Relaxed structures from a DFT study of Hg on Si's site in SiC (P63mc)

They can include metastable forms and reference structures, such as a clean host or a free molecule. Learned potentials proposed many of the starting structures, and made any amorphous part.

A periodic cell (C200HgSi199, charge -2), relaxed in r2SCAN:
400
Lattice="15.3893 0 0 -7.6947 13.3275 0 0 0 20.1545" pbc="T T T"
Si 0 0 0.003
Si 6.155 0 -0.001
Si 9.234 0 -0.001
Si -1.539 2.666 0.004
Si 1.538 2.666 0.004
Si 7.694 2.667 0
Si -3.078 5.331 0.003
Si 0 5.331 0.004
Si 3.077 5.331 0.003
Si 6.156 5.332 0.002
Si 9.233 5.332 0.002
Si -4.618 7.997 0.002
Si 4.617 7.997 0.002
Si 7.694 7.997 0.002
Si -6.156 10.662 0.002
Si -3.079 10.661 0
Si 0 10.662 -0.001
Si 3.079 10.661 0
Si 6.156 10.662 0.002
C 0 -0.001 1.886
C 6.156 0 1.884
C 9.233 0 1.884
C 1.541 2.664 1.885
C 4.623 2.668 1.876
C 7.694 2.667 1.885
C 10.766 2.668 1.876
C 13.847 2.664 1.885
C -3.079 5.332 1.886
C 0 5.334 1.885
C 3.078 5.332 1.886
C 6.156 5.332 1.889
C 9.233 5.332 1.889
C -4.618 7.997 1.889
C -1.544 8.001 1.876
C 1.544 8.001 1.876
C 4.617 7.997 1.889
C 7.694 7.997 1.889
C -6.156 10.662 1.889
C -3.079 10.662 1.885
C 0 10.663 1.884
C 3.078 10.662 1.885
C 6.156 10.662 1.889
C -4.616 13.321 1.876
C 4.615 13.321 1.876
Si 0 1.778 2.529
Si 3.088 1.771 2.508
Si 6.156 1.778 2.518
Si 9.233 1.778 2.518
Si 12.301 1.771 2.507
Si -1.539 4.442 2.529
Si 1.538 4.442 2.529
Si 4.615 4.441 2.522
Si 7.694 4.442 2.522
Si 10.774 4.441 2.522
Si -3.076 7.107 2.522
Si 0 7.12 2.508
Si 3.076 7.107 2.522
Si 6.155 7.108 2.523
Si 9.234 7.108 2.523
Si -4.617 9.774 2.522
Si -1.54 9.774 2.518
Si 1.539 9.774 2.518
Si 4.616 9.774 2.522
Si 7.694 9.774 2.523
Si -6.156 12.441 2.522
Si -3.078 12.439 2.518
Si 0 12.439 2.519
Si 3.078 12.439 2.518
Si 6.155 12.441 2.522
C 0 1.777 4.412
C 3.104 1.762 4.372
C 6.161 1.776 4.409
C 9.228 1.776 4.409
C 12.285 1.762 4.372
C -1.54 4.443 4.412
C 1.539 4.443 4.412
C 4.617 4.441 4.414
C 7.694 4.443 4.415
C 10.772 4.441 4.414
C -3.077 7.109 4.414
C 0 7.139 4.372
C 3.077 7.109 4.414
C 6.155 7.108 4.416
C 9.233 7.108 4.416
C -4.617 9.774 4.415
C -1.541 9.779 4.409
C 1.54 9.779 4.409
C 4.616 9.774 4.415
C 7.694 9.774 4.416
C -6.155 12.439 4.414
C -3.074 12.435 4.409
C 0 12.439 4.41
C 3.073 12.435 4.409
C 6.154 12.439 4.414
Si 0 0.01 5.046
Si 3.084 0.001 5.039
Si 6.156 0 5.036
Si 9.232 0 5.036
Si 12.304 0.001 5.039
Si 1.565 2.65 5.038
Si 4.619 2.659 5.039
Si 7.694 2.663 5.04
Si 10.77 2.659 5.039
Si 13.824 2.65 5.038
Si -3.07 5.326 5.046
Si 3.069 5.326 5.046
Si 6.153 5.329 5.042
Si 9.236 5.329 5.042
Si 0 5.362 5.038
Si -4.613 7.996 5.042
Si -1.535 8.002 5.039
Si 1.534 8.002 5.039
Si 4.613 7.996 5.042
Si 7.694 7.997 5.041
Si -6.155 10.666 5.042
Si -3.076 10.663 5.04
Si 0 10.663 5.036
Si 3.076 10.663 5.04
Si 6.154 10.666 5.042
C 1.772 2.531 6.83
C 13.616 2.531 6.829
C 0 5.601 6.83
C 0 0 6.93
C 4.663 2.665 6.927
C 7.694 2.666 6.928
C 10.726 2.665 6.927
C -3.078 5.331 6.93
C 3.077 5.331 6.93
C 6.158 5.333 6.929
C 9.231 5.333 6.929
C -1.562 8.037 6.927
C 1.561 8.037 6.927
C 4.619 7.998 6.929
C 7.694 7.997 6.928
C 10.77 7.998 6.929
C -3.079 10.662 6.928
C 0 10.668 6.925
C 3.078 10.662 6.928
C 6.156 10.659 6.929
C 9.233 10.659 6.929
C -4.594 13.288 6.927
C -1.535 13.325 6.925
C 1.534 13.325 6.925
C 4.593 13.288 6.927
Si 1.568 0.886 7.543
Si 13.82 0.886 7.543
Si 3.095 3.53 7.543
Si 12.294 3.53 7.543
Si -1.527 6.247 7.543
Si 1.526 6.247 7.543
Si 4.619 0.887 7.551
Si 7.694 0.889 7.554
Si 10.77 0.887 7.551
Hg 0 3.554 7.564
Si 6.166 3.551 7.556
Si 9.222 3.551 7.556
Si 4.608 6.215 7.555
Si 7.694 6.22 7.557
Si 10.781 6.215 7.555
Si -3.081 8.896 7.556
Si 0 8.888 7.551
Si 3.08 8.896 7.556
Si 6.156 8.885 7.557
Si 9.233 8.885 7.557
Si -4.609 11.543 7.556
Si 4.608 11.543 7.556
Si -1.539 11.551 7.554
Si 1.539 11.551 7.554
Si 7.694 11.561 7.555
C 1.543 0.891 9.455
C 4.618 0.888 9.454
C 7.694 0.889 9.453
C 10.771 0.888 9.453
C 13.845 0.891 9.455
C 3.078 3.549 9.455
C 12.311 3.549 9.455
C 6.158 3.554 9.456
C 9.231 3.554 9.456
C -1.535 6.222 9.455
C 1.534 6.222 9.455
C 4.616 6.219 9.455
C 7.694 6.22 9.455
C 10.773 6.219 9.455
C -3.079 8.887 9.456
C 0 8.887 9.453
C 3.079 8.887 9.456
C 6.156 8.885 9.455
C 9.233 8.885 9.455
C -4.616 11.549 9.456
C 4.615 11.549 9.456
C -1.539 11.551 9.453
C 1.538 11.551 9.453
C 7.694 11.552 9.455
C 0 3.554 9.746
Si 0 0.013 10.065
Si 3.073 0.005 10.073
Si 6.153 0.001 10.073
Si 9.235 0.001 10.073
Si 12.316 0.005 10.073
Si -1.533 2.669 10.116
Si 1.532 2.669 10.116
Si 4.61 2.667 10.073
Si 7.694 2.667 10.075
Si 10.779 2.667 10.073
Si -3.067 5.325 10.065
Si 0 5.324 10.116
Si 3.066 5.325 10.065
Si 6.153 5.331 10.073
Si 9.236 5.331 10.073
Si -4.615 7.995 10.073
Si -1.537 7.99 10.073
Si 1.537 7.99 10.073
Si 4.614 7.995 10.073
Si 7.694 7.997 10.074
Si -6.157 10.665 10.073
Si -3.079 10.662 10.075
Si 0 10.66 10.073
Si 3.078 10.662 10.075
Si 6.156 10.665 10.073
C 0 0.002 11.967
C 6.156 0 11.967
C 9.233 0 11.967
C 1.563 2.652 12.015
C 4.62 2.663 11.971
C 7.694 2.665 11.968
C 10.769 2.663 11.971
C 13.825 2.652 12.015
C -3.076 5.33 11.967
C 3.076 5.33 11.967
C 6.155 5.331 11.967
C 9.234 5.331 11.967
C 0 5.36 12.015
C -4.617 7.996 11.967
C -1.539 8.001 11.971
C 1.538 8.001 11.971
C 4.616 7.996 11.967
C 7.694 7.997 11.967
C -6.156 10.663 11.967
C -3.077 10.663 11.968
C 0 10.663 11.967
C 3.077 10.663 11.968
C 6.155 10.663 11.967
C -4.613 13.326 11.971
C 4.612 13.326 11.971
Si 0 1.78 12.606
Si 3.086 1.772 12.616
Si 6.156 1.778 12.595
Si 9.233 1.778 12.595
Si 12.303 1.773 12.616
Si -1.537 4.441 12.606
Si 1.536 4.441 12.606
Si 4.613 4.441 12.594
Si 7.694 4.443 12.593
Si 10.776 4.441 12.594
Si -3.075 7.106 12.594
Si 0 7.118 12.616
Si 3.074 7.106 12.594
Si 6.154 7.108 12.593
Si 9.234 7.108 12.593
Si -4.617 9.774 12.593
Si -1.54 9.774 12.595
Si 1.539 9.774 12.595
Si 4.616 9.774 12.593
Si 7.694 9.775 12.593
Si -6.157 12.443 12.594
Si -3.079 12.439 12.595
Si 0 12.439 12.594
Si 3.078 12.439 12.595
Si 6.156 12.443 12.594
C 0 1.775 14.506
C 3.087 1.772 14.511
C 6.157 1.777 14.494
C 9.232 1.777 14.494
C 12.302 1.772 14.511
C -1.541 4.444 14.506
C 1.54 4.444 14.506
C 4.617 4.442 14.494
C 7.694 4.443 14.492
C 10.772 4.442 14.494
C -3.077 7.109 14.494
C 0 7.119 14.511
C 3.077 7.109 14.494
C 6.155 7.108 14.492
C 9.233 7.108 14.492
C -4.617 9.774 14.492
C -1.539 9.775 14.494
C 1.539 9.775 14.494
C 4.616 9.774 14.492
C 7.694 9.774 14.492
C -6.155 12.44 14.494
C -3.077 12.438 14.494
C 0 12.439 14.492
C 3.076 12.438 14.494
C 6.155 12.44 14.494
Si 0 0.001 15.118
Si 6.156 0 15.114
Si 9.233 0 15.114
Si 1.541 2.664 15.119
Si 4.619 2.665 15.12
Si 7.694 2.665 15.114
Si 10.769 2.665 15.12
Si 13.848 2.664 15.119
Si -3.078 5.331 15.118
Si 0 5.334 15.119
Si 3.077 5.331 15.118
Si 6.155 5.331 15.113
Si 9.234 5.331 15.113
Si -4.616 7.996 15.113
Si -1.54 8 15.12
Si 1.539 8 15.12
Si 4.616 7.996 15.113
Si 7.694 7.997 15.113
Si -6.156 10.663 15.113
Si -3.078 10.662 15.114
Si 0 10.663 15.114
Si 3.077 10.662 15.114
Si 6.155 10.663 15.113
Si -4.615 13.326 15.12
Si 4.614 13.326 15.12
C 6.156 0 17.004
C 9.233 0 17.004
C -1.54 2.665 17.009
C 1.54 2.665 17.009
C 4.619 2.667 17.009
C 7.694 2.666 17.004
C 10.77 2.667 17.009
C -3.08 5.332 17.007
C 0 5.332 17.009
C 3.079 5.332 17.007
C 6.156 5.332 17.004
C 9.233 5.332 17.004
C -4.618 7.997 17.004
C -1.541 7.998 17.009
C 1.541 7.998 17.009
C 4.618 7.997 17.004
C 7.694 7.997 17.004
C -6.157 10.661 17.004
C -3.079 10.662 17.004
C 0 10.663 17.004
C 3.078 10.662 17.004
C 6.156 10.661 17.004
C -7.695 13.326 17.007
C -4.617 13.325 17.009
C 4.616 13.325 17.009
Si 1.538 0.888 17.638
Si 4.617 0.889 17.636
Si 7.694 0.889 17.635
Si 10.772 0.889 17.636
Si 13.85 0.888 17.638
Si 0 3.554 17.639
Si 3.078 3.555 17.638
Si 6.157 3.556 17.636
Si 9.232 3.556 17.636
Si 12.311 3.555 17.638
Si -1.54 6.22 17.638
Si 1.539 6.22 17.638
Si 4.617 6.22 17.637
Si 7.694 6.22 17.635
Si 10.772 6.22 17.637
Si -3.08 8.886 17.636
Si 0 8.885 17.636
Si 3.08 8.886 17.636
Si 6.156 8.885 17.635
Si 9.233 8.885 17.635
Si -4.618 11.549 17.636
Si 4.617 11.549 17.636
Si -1.54 11.55 17.635
Si 1.539 11.55 17.635
Si 7.694 11.55 17.637
C 1.538 0.888 19.53
C 4.617 0.888 19.528
C 7.694 0.889 19.529
C 10.772 0.888 19.528
C 13.85 0.888 19.53
C 0 3.554 19.531
C 3.078 3.555 19.53
C 6.158 3.556 19.527
C 9.231 3.556 19.527
C 12.31 3.555 19.53
C -1.54 6.22 19.53
C 1.539 6.22 19.53
C 4.617 6.22 19.531
C 7.694 6.221 19.53
C 10.771 6.22 19.531
C -3.081 8.886 19.527
C 0 8.886 19.528
C 3.081 8.886 19.527
C 6.156 8.885 19.53
C 9.233 8.885 19.53
C -4.618 11.548 19.527
C 4.617 11.548 19.527
C 7.694 11.55 19.531
C -1.54 11.55 19.529
C 1.539 11.55 19.529
Si 4.619 2.668 20.151
Si 10.77 2.668 20.151
Si -1.542 7.998 20.151
Si 1.541 7.998 20.151
Si -4.618 13.325 20.151
Si 4.617 13.325 20.151
